Relaxed structures: Ir on CdSe(10-10)

The contact is strained to fit the semiconductor's face, in one or more orientations, and the learned potential PET-MAD chose the terminations. DFT then relaxed each cell, with the semiconductor's middle held.

A periodic cell with two interfaces (Cd37Ir84Se40), relaxed in r2SCAN:
161
Lattice="0 7.0889 0 -13.0384 0 0 -0.4744 -3.3323 36.727" pbc="T T T"
Se -13.038 0.879 0.627
Se -8.692 0.879 0.627
Se -4.346 0.879 0.627
Cd -13.038 3.544 0.627
Cd -8.692 3.544 0.627
Cd -4.346 3.544 0.627
Cd -13.038 0 3.136
Cd -8.692 0 3.136
Cd -4.346 0 3.136
Se -13.038 4.424 3.136
Se -8.692 4.424 3.136
Se -4.346 4.424 3.136
Se -10.865 0.879 4.391
Se -6.519 0.879 4.391
Se -2.173 0.879 4.391
Cd -10.865 3.544 4.391
Cd -6.519 3.544 4.391
Cd -2.173 3.544 4.391
Cd -2.151 -0.067 6.862
Cd -10.878 -0.011 6.873
Cd -6.54 -0.037 6.923
Se -10.879 4.421 6.92
Se -6.551 4.398 6.905
Se -2.142 4.369 6.911
Se -4.31 0.771 8.092
Se -13.027 0.855 8.141
Cd -4.347 3.377 8.055
Se -8.752 0.902 8.155
Cd -8.716 3.571 8.195
Cd -13.039 3.529 8.266
Se -4.578 4.468 10.402
Cd -3.858 -0.003 10.611
Cd -1.784 5.087 10.614
Cd -12.38 0.432 10.654
Cd -9.524 0.808 10.673
Se -12.078 4.489 10.68
Se -6.574 0.78 11.132
Se -1.949 2.203 11.127
Se -8.636 4.274 11.056
Ir -9.061 2.746 12.94
Ir -11.822 3.267 12.944
Ir -4.403 4.268 12.937
Ir -12.774 5.745 12.918
Ir -2.524 -0.828 13.015
Ir -5.33 -0.301 13.006
Ir -8.101 0.211 12.993
Ir -10.933 0.711 12.963
Ir -0.666 1.21 12.963
Ir -3.476 1.728 12.98
Ir -6.224 2.251 13.024
Ir -7.169 4.738 12.998
Ir -9.931 5.279 12.968
Ir -1.637 3.731 13.063
Ir -4.094 -1.295 15.146
Ir -9.671 -0.288 15.127
Ir -12.478 0.198 15.108
Ir -10.618 2.254 15.113
Ir -11.514 4.791 15.133
Ir -6.865 -0.811 15.169
Ir -2.207 0.727 15.188
Ir -4.997 1.234 15.163
Ir -7.821 1.742 15.155
Ir -0.32 2.737 15.164
Ir -3.191 3.258 15.178
Ir -5.941 3.774 15.15
Ir -8.75 4.274 15.194
Ir -1.27 5.279 15.158
Ir -8.413 -1.271 17.335
Ir -3.737 0.244 17.341
Ir -9.34 1.254 17.331
Ir -12.119 1.749 17.332
Ir -7.458 3.276 17.33
Ir -10.287 3.788 17.343
Ir -13.062 4.287 17.345
Ir -11.204 -0.78 17.355
Ir -0.943 -0.26 17.354
Ir -6.567 0.75 17.368
Ir -1.884 2.274 17.367
Ir -4.681 2.769 17.35
Ir -2.798 4.798 17.363
Ir -5.606 5.32 17.359
Ir -9.949 -1.769 19.544
Ir -5.298 -0.242 19.548
Ir -0.621 1.269 19.547
Ir -6.245 2.283 19.541
Ir -9.02 2.797 19.522
Ir -4.399 4.319 19.55
Ir -7.168 4.822 19.543
Ir -12.762 -1.259 19.565
Ir -2.51 -0.753 19.567
Ir -8.111 0.26 19.557
Ir -10.89 0.761 19.55
Ir -3.429 1.779 19.576
Ir -11.813 3.286 19.553
Ir -1.568 3.792 19.56
Ir -4.028 -1.228 21.726
Ir -6.855 -0.723 21.719
Ir -12.392 0.286 21.738
Ir -4.976 1.331 21.725
Ir -10.531 2.306 21.742
Ir -3.094 3.33 21.728
Ir -5.942 3.823 21.738
Ir -8.718 4.32 21.734
Ir -11.489 4.824 21.699
Ir -1.234 -1.73 21.777
Ir -9.602 -0.24 21.763
Ir -2.176 0.803 21.773
Ir -7.755 1.814 21.773
Ir -0.347 2.815 21.766
Ir -5.599 -1.726 23.842
Ir -8.387 -1.256 23.927
Ir -11.151 -0.76 23.937
Ir -0.902 -0.194 23.943
Ir -3.783 0.295 23.908
Ir -6.511 0.812 23.919
Ir -9.295 1.304 23.918
Ir -12.016 1.793 23.893
Ir -4.719 2.863 23.892
Ir -10.287 3.824 23.886
Ir -13.038 4.37 23.902
Ir -2.793 4.882 23.935
Ir -7.46 3.36 23.97
Ir -1.959 2.351 24.065
Se -5.311 -0.28 25.774
Se -0.468 1.45 25.757
Se -3.314 3.431 25.849
Se -11.56 4.725 25.844
Cd -2.425 -0.655 26.24
Cd -10.597 0.738 26.213
Cd -7.816 1.536 26.227
Se -8.082 4.494 26.171
Se -2.624 0.775 28.53
Cd -11.201 3.792 28.506
Cd -6.874 4.038 28.489
Cd -2.573 3.461 28.567
Se -11.319 1.118 28.68
Se -6.998 1.306 28.72
Se -0.436 -2.57 29.744
Se -4.679 -2.488 29.801
Cd -4.846 0.181 29.822
Cd -9.121 0.251 29.85
Se -9.124 -2.388 29.857
Cd -0.466 0.095 29.873
Se -9.167 1.092 32.336
Se -4.821 1.092 32.336
Se -0.474 1.092 32.336
Cd -9.167 3.756 32.336
Cd -4.821 3.756 32.336
Cd -0.474 3.756 32.336
Se -11.34 -2.453 33.591
Se -6.994 -2.453 33.591
Se -2.648 -2.453 33.591
Cd -11.34 0.212 33.591
Cd -6.994 0.212 33.591
Cd -2.648 0.212 33.591
Se -11.34 1.092 36.1
Se -6.994 1.092 36.1
Se -2.648 1.092 36.1
Cd -11.34 3.756 36.1
Cd -6.994 3.756 36.1
Cd -2.648 3.756 36.1

A periodic cell with two interfaces (Cd24Ir57Se26), relaxed in r2SCAN:
107
Lattice="4.3461 7.0889 0 -4.3461 7.0889 0 0.4754 -2.1482 36.3415" pbc="T T T"
Se 0 0.879 0.627
Cd 0 3.544 0.627
Se 0 7.968 0.627
Cd 0 10.633 0.627
Cd 0 0 3.136
Se 0 4.424 3.136
Cd 0 7.088 3.136
Se 0 11.513 3.136
Cd -2.173 3.544 4.391
Cd 2.173 3.544 4.391
Se -2.173 7.968 4.391
Se 2.173 7.968 4.391
Se -2.2 4.421 6.889
Se 2.186 4.463 6.866
Cd -2.106 7.085 6.908
Cd 2.141 7.14 6.93
Cd 0.003 3.358 7.812
Se 0.034 0.781 8.199
Se -0.004 8.015 8.184
Cd -0.027 10.74 8.325
Se 2.103 4.145 10.502
Se -2.184 5.681 10.469
Se 2.22 9.758 10.51
Cd -0.088 0.1 10.863
Cd -0.04 8.132 10.895
Ir 0.153 11.229 11.048
Ir -1.824 4.194 12.41
Ir 2.456 5.563 12.437
Ir -1.894 9.824 12.434
Ir -1.913 7.027 12.467
Ir 2.443 8.356 12.453
Ir 0.494 1.355 13.569
Ir 0.494 4.142 13.58
Ir 0.497 6.965 13.574
Ir 0.499 9.835 13.566
Ir 0.498 12.652 13.588
Ir -1.465 2.762 14.701
Ir 2.878 4.157 14.734
Ir -1.461 5.555 14.709
Ir 2.878 6.978 14.685
Ir -1.462 8.426 14.683
Ir -3.432 6.995 15.848
Ir 0.917 2.733 15.87
Ir 0.917 5.584 15.864
Ir 0.913 8.401 15.853
Ir 0.909 11.234 15.864
Ir -1.059 1.32 17.032
Ir -1.054 4.162 17.021
Ir 3.292 5.546 17.035
Ir -1.055 6.998 17.041
Ir -1.057 9.845 17.044
Ir 1.318 1.321 18.176
Ir 1.309 4.149 18.185
Ir -3.018 5.577 18.159
Ir 1.319 6.987 18.183
Ir 1.32 9.832 18.162
Ir -0.653 2.732 19.308
Ir -0.654 5.568 19.323
Ir 3.695 6.971 19.302
Ir -0.648 8.412 19.311
Ir -0.656 11.268 19.31
Ir 1.723 2.738 20.501
Ir -2.624 4.144 20.481
Ir 1.728 5.579 20.481
Ir -2.626 6.996 20.475
Ir 1.724 8.418 20.492
Ir -0.25 4.177 21.641
Ir 4.105 5.57 21.611
Ir -0.24 6.971 21.637
Ir -0.244 1.31 21.662
Ir -0.244 9.847 21.659
Ir -2.207 2.765 22.773
Ir 2.137 4.167 22.769
Ir -2.201 5.585 22.763
Ir 2.143 6.986 22.768
Ir -2.202 8.374 22.77
Ir 0.182 -0.101 23.909
Ir 0.197 2.689 23.885
Ir 0.117 5.602 23.934
Ir 0.203 8.446 23.88
Ir 0.185 11.249 23.909
Ir 2.487 5.567 25.299
Cd 2.684 2.47 25.447
Cd 2.72 8.621 25.476
Se 0.425 4.085 25.836
Se -3.808 5.567 25.839
Se 0.477 7.097 25.873
Cd 2.671 5.063 28.019
Se -1.732 2.186 28.143
Se 2.65 2.337 28.159
Cd -1.702 4.765 28.523
Cd 0.507 1.454 29.411
Cd 0.406 8.491 29.43
Se 0.462 -1.224 29.477
Se 0.499 5.827 29.456
Se 0.475 2.276 31.95
Cd 0.475 4.94 31.95
Se 0.475 9.365 31.95
Cd 0.475 12.029 31.95
Se -1.698 5.82 33.205
Se 2.649 5.82 33.205
Cd -1.698 8.485 33.205
Cd 2.649 8.485 33.205
Se -1.698 2.276 35.714
Se 2.649 2.276 35.714
Cd -1.698 4.94 35.714
Cd 2.649 4.94 35.714

A periodic cell with two interfaces (Cd24Ir63Se26), relaxed in r2SCAN:
113
Lattice="4.3461 7.0889 0 -4.3461 7.0889 0 0.7239 -3.3321 38.6055" pbc="T T T"
Se 0 0.879 0.627
Cd 0 3.544 0.627
Se 0 7.968 0.627
Cd 0 10.633 0.627
Cd 0 0 3.136
Se 0 4.424 3.136
Cd 0 7.088 3.136
Se 0 11.513 3.136
Cd -2.173 3.544 4.391
Cd 2.173 3.544 4.391
Se -2.173 7.968 4.391
Se 2.173 7.968 4.391
Cd -2.171 7.057 6.833
Se -2.169 4.405 6.922
Cd 2.17 7.034 6.895
Se 2.173 4.385 6.977
Se 0.028 0.838 8.064
Se -0.029 7.932 8.071
Cd -0.021 3.489 8.171
Cd 0.026 10.58 8.163
Cd 0.739 0.369 10.542
Cd -0.751 7.472 10.55
Se -0.494 3.699 10.914
Se 2.171 6.721 10.937
Se 0.489 10.783 10.921
Ir -2.179 2.887 12.647
Ir 0.812 2.88 12.813
Ir 2.175 5.214 12.835
Ir -0.66 5.273 12.786
Ir -2.188 7.577 12.828
Ir 0.776 7.6 12.801
Ir 3.565 7.608 12.801
Ir -0.814 9.956 12.815
Ir 0.657 12.36 12.789
Ir 0.671 -0.243 14.944
Ir -0.783 2.127 14.924
Ir -2.169 4.508 14.939
Ir -0.699 6.848 14.936
Ir 0.782 9.217 14.925
Ir 2.162 2.087 14.956
Ir 0.722 4.465 14.982
Ir 3.609 4.466 14.983
Ir 2.167 6.811 15.027
Ir -0.751 3.727 17.137
Ir 2.171 3.71 17.141
Ir -2.177 6.11 17.102
Ir 0.682 6.068 17.139
Ir 3.656 6.07 17.139
Ir 2.162 8.449 17.135
Ir 0.75 10.81 17.126
Ir 0.696 1.377 17.161
Ir -0.695 8.459 17.157
Ir -0.734 0.595 19.328
Ir -2.186 2.96 19.331
Ir 0.698 2.972 19.328
Ir -3.609 5.333 19.319
Ir -0.747 5.335 19.33
Ir 2.179 5.313 19.333
Ir -2.196 7.706 19.308
Ir 0.75 7.671 19.337
Ir -0.696 10.05 19.322
Ir 0.738 -0.153 21.512
Ir -0.773 2.214 21.521
Ir 2.215 2.225 21.516
Ir -2.198 4.568 21.518
Ir 0.709 4.566 21.518
Ir 3.646 4.559 21.512
Ir -0.759 6.926 21.493
Ir 2.191 6.906 21.501
Ir 0.728 9.276 21.538
Ir 0.724 1.478 23.624
Ir -0.729 3.814 23.678
Ir 2.177 3.828 23.675
Ir -2.213 6.168 23.719
Ir 0.71 6.187 23.703
Ir 3.674 6.162 23.726
Ir -0.728 8.537 23.714
Ir 2.197 8.523 23.713
Ir 0.726 10.88 23.709
Ir -0.681 0.685 25.845
Ir 2.141 0.703 25.841
Ir 0.716 3.076 25.813
Ir -0.665 5.404 25.848
Ir 2.088 5.396 25.839
Ir 0.726 7.798 25.839
Ir 0.738 -1.679 25.92
Ir -2.134 3.028 25.867
Ir 3.581 3.04 25.86
Se 0.728 1.546 27.683
Se -1.942 4.57 27.791
Se 3.379 4.583 27.784
Cd -0.717 7.602 28.11
Cd 2.163 7.664 28.111
Cd -1.469 3.715 30.389
Cd 2.899 3.7 30.351
Se -1.489 1.056 30.578
Se -1.411 8.128 30.57
Se 0.725 4.557 31.637
Se 0.707 -2.503 31.679
Cd 0.723 0.137 31.715
Cd 0.724 7.2 31.79
Se 0.724 1.092 34.214
Cd 0.724 3.756 34.214
Se 0.724 8.181 34.214
Cd 0.724 10.845 34.214
Se -1.449 4.636 35.469
Se 2.897 4.636 35.469
Cd -1.449 7.301 35.469
Cd 2.897 7.301 35.469
Se -1.449 1.092 37.978
Se 2.897 1.092 37.978
Cd -1.449 3.756 37.978
Cd 2.897 3.756 37.978
